Relaxed surfaces of YPd4Si2 (Pnma)

Miller indices refer to the conventional cell with roughly a = 11.6 Å, b = 4.2 Å, c = 9.3 Å. A slab's termination, or an adsorbate's site, needn't be the most stable one. Unless it was free, the lattice is the bulk crystal's, which may come from another functional.

A (001) slab (32 Pd, 16 Si and 8 Y atoms), relaxed in r2SCAN:
56
Lattice="4.2518 0 0 0 11.8285 0 0 0 31.6225" pbc="T T F"
Y 3.189 2.121 7.776
Pd 3.189 5.352 7.842
Pd 1.063 8.942 7.86
Si 1.063 6.513 8.207
Si 3.189 10.2 8.241
Pd 1.063 11.676 8.223
Pd 1.063 4 9.02
Pd 3.189 7.77 9.26
Si 1.063 1.591 9.826
Pd 3.189 0.039 10.165
Si 3.189 5.207 10.219
Pd 3.189 2.78 10.484
Y 1.063 9.761 10.532
Pd 1.063 6.496 10.694
Pd 1.063 0.601 12.086
Y 1.063 3.857 12.095
Pd 3.189 8.758 12.276
Pd 3.189 6.014 12.619
Si 3.189 11.162 12.566
Si 1.063 7.602 12.889
Pd 3.189 1.814 13.52
Pd 1.063 10.046 13.65
Si 3.189 4.29 14.298
Si 1.063 0.717 14.612
Pd 1.063 5.886 14.603
Pd 1.063 3.139 14.866
Y 3.189 8.012 15.072
Pd 3.189 11.253 15.094
Pd 3.189 5.339 16.528
Y 3.189 2.098 16.551
Pd 1.063 9.053 16.756
Si 1.063 6.631 17.011
Pd 1.063 11.801 17.019
Si 3.189 10.205 17.324
Pd 1.063 4.132 17.973
Pd 3.189 7.728 18.102
Si 1.063 1.688 18.733
Pd 3.189 0.1 19.003
Si 3.189 5.248 19.056
Pd 3.189 2.844 19.347
Pd 1.063 6.515 19.536
Y 1.063 9.772 19.528
Pd 1.063 0.582 20.928
Y 1.063 3.846 21.09
Pd 3.189 8.695 21.139
Si 3.189 11.121 21.403
Pd 3.189 5.953 21.457
Si 1.063 7.506 21.796
Pd 3.189 1.856 22.363
Pd 1.063 9.915 22.603
Si 1.063 0.599 23.415
Si 3.189 4.286 23.381
Pd 1.063 5.761 23.399
Pd 1.063 3.027 23.762
Y 3.189 8.035 23.846
Pd 3.189 11.266 23.78

A (001) slab (32 Pd, 16 Si and 8 Y atoms), relaxed in r2SCAN:
56
Lattice="4.2518 0 0 0 11.8285 0 0 0 33.2094" pbc="T T F"
Pd 1.063 4.545 7.865
Pd 3.189 2.833 8.301
Si 1.063 1.527 8.457
Si 3.189 5.367 8.715
Pd 3.189 0.284 9.07
Y 1.063 10.039 9.18
Pd 1.063 6.882 9.289
Y 1.063 3.827 10.489
Pd 3.189 8.72 10.713
Pd 1.063 0.635 10.824
Pd 3.189 5.949 11.111
Si 3.189 11.081 11.233
Si 1.063 7.592 11.48
Pd 3.189 1.751 12.172
Pd 1.063 9.992 12.232
Si 3.189 4.282 12.791
Pd 1.063 5.856 13.159
Si 1.063 0.666 13.278
Pd 1.063 3.12 13.318
Y 3.189 7.977 13.612
Pd 3.189 11.182 13.731
Y 3.189 2.119 15.097
Pd 3.189 5.291 15.068
Pd 1.063 9.012 15.326
Si 1.063 6.583 15.576
Pd 1.063 11.775 15.625
Si 3.189 10.138 15.933
Pd 1.063 4.146 16.55
Pd 3.189 7.682 16.66
Si 1.063 1.691 17.277
Pd 3.189 0.053 17.584
Si 3.189 5.246 17.633
Pd 3.189 2.816 17.883
Pd 1.063 6.538 18.141
Y 1.063 9.71 18.112
Pd 1.063 0.647 19.479
Y 1.063 3.852 19.597
Pd 3.189 8.709 19.891
Si 3.189 11.163 19.931
Pd 3.189 5.972 20.05
Si 1.063 7.546 20.419
Pd 3.189 1.836 20.977
Pd 1.063 10.077 21.038
Si 3.189 4.236 21.73
Si 1.063 0.747 21.977
Pd 1.063 5.879 22.098
Pd 3.189 11.194 22.385
Pd 1.063 3.109 22.496
Y 3.189 8.001 22.721
Pd 3.189 4.947 23.92
Y 3.189 1.789 24.029
Pd 1.063 11.545 24.14
Si 1.063 6.462 24.495
Si 3.189 10.301 24.753
Pd 1.063 8.995 24.909
Pd 3.189 7.284 25.345

A (101) slab (32 Pd, 16 Si and 8 Y atoms), relaxed in r2SCAN:
56
Lattice="4.2518 0 0 0 14.7846 0 0 0 28.6847" pbc="T T F"
Si 1.063 8.867 7.942
Pd 3.189 4.704 8.107
Pd 1.063 1.856 8.169
Si 3.189 0.511 8.401
Y 3.189 11.222 8.38
Pd 1.063 13.914 8.407
Pd 1.063 6.517 8.635
Pd 3.189 8.306 8.998
Si 1.063 4.054 9.116
Pd 3.189 2.633 9.919
Pd 1.063 9.982 10.108
Pd 3.189 13.569 10.166
Si 1.063 12.328 10.296
Y 3.189 5.704 10.678
Y 1.063 0.679 10.805
Si 3.189 8.894 11.31
Pd 1.063 7.612 11.452
Pd 1.063 3.762 11.596
Pd 3.189 11.261 11.623
Si 3.189 2.357 12.313
Pd 1.063 12.876 12.716
Si 1.063 5.826 13.093
Pd 3.189 14.655 13.219
Pd 3.189 7.355 13.32
Y 1.063 9.885 13.277
Pd 1.063 1.711 13.449
Pd 3.189 4.513 13.494
Si 3.189 12.18 13.95
Si 1.063 14.425 14.735
Pd 1.063 7.307 15.191
Pd 3.189 10.11 15.235
Y 3.189 1.936 15.408
Pd 1.063 4.466 15.365
Pd 1.063 11.951 15.466
Si 3.189 5.995 15.592
Pd 3.189 13.73 15.969
Si 1.063 9.464 16.372
Pd 1.063 0.56 17.062
Pd 3.189 8.059 17.089
Pd 3.189 4.209 17.232
Si 1.063 2.927 17.375
Y 3.189 11.142 17.88
Y 1.063 6.117 18.007
Si 3.189 14.277 18.389
Pd 1.063 13.036 18.519
Pd 3.189 1.839 18.577
Pd 1.063 9.188 18.766
Si 3.189 7.766 19.568
Pd 1.063 3.514 19.687
Pd 3.189 5.304 20.049
Y 1.063 0.599 20.305
Si 1.063 11.31 20.284
Pd 3.189 12.692 20.277
Pd 3.189 9.965 20.516
Pd 1.063 7.117 20.578
Si 3.189 2.954 20.742

A (102) slab (48 Pd, 24 Si and 12 Y atoms), relaxed in r2SCAN:
84
Lattice="4.2518 0 0 0 25.2651 0 0 0 27.8599" pbc="T T F"
Y 3.189 18.635 7.839
Pd 1.063 4.489 8.405
Pd 1.063 20.852 8.533
Y 3.189 12.205 8.556
Pd 1.063 16.734 8.841
Si 3.189 8.986 8.946
Si 3.189 22.221 8.906
Pd 1.063 23.587 8.955
Pd 1.063 10.344 9.143
Si 3.189 3.522 9.18
Pd 3.189 6.023 9.204
Pd 1.063 7.709 9.189
Pd 1.063 14.043 9.417
Si 3.189 15.354 9.397
Pd 3.189 1.148 9.493
Si 1.063 18.844 9.862
Pd 3.189 20.164 10.302
Si 1.063 0.251 10.407
Pd 1.063 2.727 10.476
Si 1.063 5.625 10.501
Pd 3.189 17.471 10.695
Si 1.063 12.079 10.818
Pd 3.189 23.967 10.818
Pd 3.189 10.611 10.931
Pd 3.189 13.435 11.293
Y 1.063 21.835 11.255
Pd 3.189 4.468 11.534
Y 3.189 7.656 11.673
Y 1.063 15.78 11.757
Y 3.189 1.513 12.343
Pd 1.063 18.881 12.291
Pd 1.063 10.156 12.608
Pd 1.063 24.623 12.699
Pd 1.063 5.855 12.959
Si 3.189 23.023 13.045
Si 3.189 11.555 13.225
Pd 1.063 12.942 13.156
Si 3.189 17.837 13.186
Pd 3.189 20.53 13.329
Pd 1.063 3.184 13.698
Pd 3.189 15.459 13.696
Si 3.189 4.425 13.937
Si 1.063 8.031 13.922
Pd 3.189 9.271 14.162
Pd 1.063 22.261 14.164
Pd 1.063 17.191 14.531
Si 1.063 0.9 14.635
Si 1.063 19.883 14.674
Pd 3.189 24.778 14.704
Si 1.063 14.698 14.815
Pd 3.189 6.6 14.901
Pd 3.189 13.098 15.161
Pd 3.189 2.3 15.252
Y 1.063 10.943 15.516
Pd 3.189 18.839 15.569
Y 3.189 21.94 16.103
Y 1.063 4.799 16.187
Pd 1.063 7.987 16.326
Y 3.189 15.885 16.605
Pd 1.063 24.285 16.567
Pd 1.063 1.844 16.929
Si 3.189 0.376 17.042
Pd 1.063 13.753 17.042
Pd 1.063 20.25 17.164
Si 3.189 6.83 17.358
Pd 3.189 9.728 17.384
Si 3.189 12.204 17.453
Pd 1.063 17.556 17.558
Si 3.189 18.877 17.998
Pd 1.063 11.308 18.367
Pd 3.189 23.677 18.443
Si 1.063 22.366 18.463
Pd 3.189 2.111 18.717
Pd 3.189 4.746 18.671
Pd 1.063 6.432 18.656
Si 1.063 8.934 18.68
Si 1.063 3.469 18.914
Pd 3.189 14.133 18.905
Si 1.063 15.5 18.954
Pd 3.189 20.987 19.019
Y 1.063 0.25 19.304
Pd 3.189 16.868 19.327
Pd 3.189 7.966 19.455
Y 1.063 19.085 20.021
